Relaxed structures: Fm-3m MgS(100) on Fd-3m MgAl2O4(100)

5 cells of MgS(100) on 2 of MgAl2O4(100), with [031] along [001]; the film is strained by −1.6% and −1.6% in the plane and +1.2% along its normal. The learned potential PET-MAD placed the film on the substrate, for up to three pairs of terminations. DFT then relaxed up to 6 Å on each side of the interface, with the rest of the substrate held and the rest of the film rigid, and the same atoms of each slab alone.

The interface (36 Al, 53 Mg, 72 O and 35 S atoms), relaxed in r2SCAN+rVV10:
196
Lattice="5.7005 5.7005 0 -5.7005 5.7005 0 0 0 50.4" pbc="T T F"
O 1.285 3.203 7.043
O 1.285 8.903 7.043
O -1.613 4.568 7.591
O 4.088 4.568 7.591
Al -0.041 3.941 7.676
Al -0.041 9.642 7.676
Mg -2.949 3.095 8.213
Mg 2.751 3.095 8.213
O -0.086 1.124 9.287
Al -1.517 5.614 9.326
Al 4.183 5.614 9.326
O -0.086 6.825 9.287
O 0.094 4.374 9.417
O -2.915 6.973 9.393
O 2.785 6.973 9.393
O 0.094 10.075 9.417
O -2.986 4.439 9.662
O 2.715 4.439 9.662
Al -4.354 5.754 9.651
Al 1.347 5.754 9.651
Mg 0.008 2.702 10.457
Mg 0.008 8.403 10.457
O -1.615 5.713 11.336
O 4.086 5.713 11.336
Al -2.866 4.282 11.5
Al 2.835 4.283 11.5
O -4.141 5.779 11.455
O 1.56 5.779 11.455
Al -2.831 7.149 11.479
Al 2.87 7.149 11.479
O -1.575 2.849 11.58
O 1.573 2.844 11.602
O -1.575 8.55 11.58
O 1.573 8.545 11.602
Mg -0.061 5.698 12.502
Mg 5.639 5.698 12.502
O -2.85 4.122 13.393
O 2.85 4.122 13.393
O -2.85 7.279 13.393
O 2.85 7.279 13.393
Al -1.425 2.85 13.502
Al 1.425 2.85 13.502
Al -1.425 8.551 13.502
Al 1.425 8.551 13.502
O 0 1.578 13.61
O 0 4.122 13.61
O 0 7.279 13.61
O 0 9.823 13.61
Mg -2.85 5.7 14.509
Mg 2.85 5.7 14.509
O -1.272 2.85 15.409
O 1.272 2.85 15.409
O -1.272 8.551 15.409
O 1.272 8.551 15.409
Al 0 1.425 15.517
Al 0 4.275 15.517
Al 0 7.126 15.517
Al 0 9.976 15.517
O -4.429 5.7 15.625
O -1.272 5.701 15.625
O 1.272 5.7 15.625
O 4.429 5.7 15.625
Mg -2.85 2.85 16.525
Mg 2.85 2.85 16.525
O 0 1.272 17.424
O 0 4.429 17.424
O 0 6.972 17.424
O 0 10.129 17.424
Al -4.275 5.7 17.532
Al -1.425 5.7 17.532
Al 1.425 5.7 17.532
Al 4.275 5.7 17.532
O -2.85 4.429 17.641
O 2.85 4.429 17.641
O -2.85 6.972 17.641
O 2.85 6.972 17.641
Mg 0 2.85 18.54
Mg 0 8.551 18.54
O -4.122 5.7 19.44
O -1.578 5.7 19.44
O 1.578 5.701 19.44
O 4.122 5.7 19.44
Al -2.85 4.275 19.548
Al 2.85 4.275 19.548
Al -2.85 7.126 19.548
Al 2.85 7.126 19.548
O -1.578 2.85 19.656
O 1.578 2.85 19.656
O -1.578 8.551 19.656
O 1.578 8.551 19.656
Mg 0.003 11.392 20.489
Mg 0.001 5.715 20.618
Al 1.415 2.838 21.544
O -2.849 4.139 21.47
O 2.86 4.121 21.467
O -2.832 7.275 21.466
O 2.829 7.261 21.462
O -0.054 1.56 21.571
Al -1.463 2.854 21.553
Al 1.435 8.542 21.578
Al -1.406 8.555 21.556
O 0.033 9.855 21.623
O -0.013 4.081 21.689
O 0.022 7.329 21.719
Mg -2.688 5.716 22.637
Mg 2.951 5.704 22.63
Al -0.067 1.386 23.387
O 1.185 2.687 23.402
Al 0.071 10.069 23.444
O -1.391 2.744 23.492
O 1.278 8.641 23.495
O -1.246 8.711 23.512
Al -0.08 4.131 23.643
O -0.981 5.74 23.603
O 4.575 5.691 23.719
O -4.393 5.813 23.769
Al -0.106 7.302 23.818
O 1.742 5.077 23.987
Mg 2.729 3.302 24.417
Mg 2.708 8.562 24.904
Al -3.653 6.128 25.431
O -0.041 3.987 25.465
O 0.708 7.052 25.481
O -2.668 7.522 25.544
Al 1.038 5.348 25.577
O -3.371 4.5 25.789
Mg -0.31 3.469 27.336
S 0.835 1.141 27.367
S 2.155 4.665 27.413
Mg -2.4 7.928 27.45
S 3.223 7.903 27.477
Mg 0.777 7.154 27.595
S -0.282 9.284 27.646
Mg -3.552 4.485 27.717
S -1.283 5.737 27.828
Mg 4.366 5.756 27.797
Mg 0.944 1.197 30.246
S -0.194 3.429 30.181
S -3.647 4.61 30.249
S 0.972 6.913 30.237
Mg 3.227 8.044 30.234
S -2.538 8.064 30.192
Mg -0.246 9.167 30.201
Mg 2.028 4.616 30.254
Mg -1.327 5.759 30.252
S 4.336 5.768 30.282
S 0.927 1.196 32.854
Mg -0.214 3.476 32.854
Mg -3.634 4.616 32.854
S 2.067 4.616 32.854
S -1.354 5.756 32.854
Mg 4.347 5.756 32.854
Mg 0.927 6.897 32.854
Mg -2.494 8.037 32.854
S 3.207 8.037 32.854
S -0.213 9.177 32.854
Mg 0.927 1.196 35.474
S -0.214 3.476 35.474
S -3.634 4.616 35.474
Mg 2.067 4.616 35.474
Mg -1.354 5.756 35.474
S 4.347 5.756 35.474
S 0.927 6.897 35.474
S -2.494 8.037 35.474
Mg 3.207 8.037 35.474
Mg -0.213 9.177 35.474
S 0.927 1.196 38.095
Mg -0.214 3.476 38.095
Mg -3.634 4.616 38.095
S 2.067 4.616 38.095
S -1.354 5.756 38.095
Mg 4.347 5.756 38.095
Mg 0.927 6.897 38.095
Mg -2.494 8.037 38.095
S 3.207 8.037 38.095
S -0.213 9.177 38.095
S -0.215 3.475 40.682
S -3.635 4.615 40.682
S 4.346 5.755 40.682
S 0.925 6.895 40.682
S -2.495 8.035 40.682
Mg 0.926 1.196 40.768
Mg 2.066 4.616 40.768
Mg -1.355 5.756 40.768
Mg 3.206 8.036 40.768
Mg -0.214 9.177 40.768
Mg -0.217 3.477 43.208
Mg -3.637 4.617 43.208
Mg 4.344 5.757 43.208
Mg 0.923 6.897 43.208
Mg -2.497 8.037 43.208
S 0.925 1.194 43.399
S 2.065 4.615 43.399
S -1.355 5.755 43.399
S 3.205 8.035 43.399
S -0.215 9.175 43.399

The strained slab of Fm-3m MgS(100) alone (35 Mg and 35 S atoms), relaxed in r2SCAN+rVV10:
70
Lattice="5.7005 5.7005 0 -5.7005 5.7005 0 0 0 30.24" pbc="T T F"
S 0.923 1.195 7.181
S 2.063 4.616 7.181
S -1.357 5.756 7.181
S 3.203 8.036 7.181
S -0.217 9.176 7.181
Mg -0.217 3.476 7.377
Mg -3.638 4.616 7.377
Mg 4.343 5.756 7.377
Mg 0.923 6.896 7.377
Mg -2.497 8.036 7.377
Mg 0.925 1.196 9.831
Mg 2.065 4.617 9.831
Mg -1.356 5.757 9.831
Mg 3.205 8.037 9.831
Mg -0.216 9.177 9.831
S -0.216 3.477 9.898
S -3.636 4.617 9.898
S 4.345 5.757 9.898
S 0.924 6.897 9.898
S -2.496 8.037 9.898
S 0.927 1.198 12.499
Mg -0.213 3.479 12.499
Mg -3.634 4.619 12.499
S 2.067 4.619 12.499
S -1.353 5.759 12.499
Mg 4.347 5.759 12.499
Mg 0.927 6.899 12.499
Mg -2.493 8.039 12.499
S 3.207 8.039 12.499
S -0.213 9.179 12.499
Mg 0.927 1.198 15.12
S -0.213 3.479 15.12
S -3.634 4.619 15.12
Mg 2.067 4.619 15.12
Mg -1.353 5.759 15.12
S 4.347 5.759 15.12
S 0.927 6.899 15.12
S -2.493 8.039 15.12
Mg 3.207 8.039 15.12
Mg -0.213 9.179 15.12
S 0.927 1.198 17.74
Mg -0.213 3.479 17.74
Mg -3.634 4.619 17.74
S 2.067 4.619 17.74
S -1.353 5.759 17.74
Mg 4.347 5.759 17.74
Mg 0.927 6.899 17.74
Mg -2.493 8.039 17.74
S 3.207 8.039 17.74
S -0.213 9.179 17.74
S -0.214 3.477 20.327
S -3.635 4.617 20.327
S 4.346 5.757 20.327
S 0.926 6.897 20.327
S -2.494 8.037 20.327
Mg 0.926 1.198 20.413
Mg 2.066 4.618 20.413
Mg -1.354 5.758 20.413
Mg 3.206 8.039 20.413
Mg -0.214 9.179 20.413
Mg -0.217 3.479 22.854
Mg -3.637 4.619 22.854
Mg 4.344 5.759 22.854
Mg 0.924 6.899 22.854
Mg -2.497 8.039 22.854
S 0.925 1.197 23.045
S 2.065 4.617 23.045
S -1.355 5.757 23.045
S 3.205 8.037 23.045
S -0.215 9.177 23.045
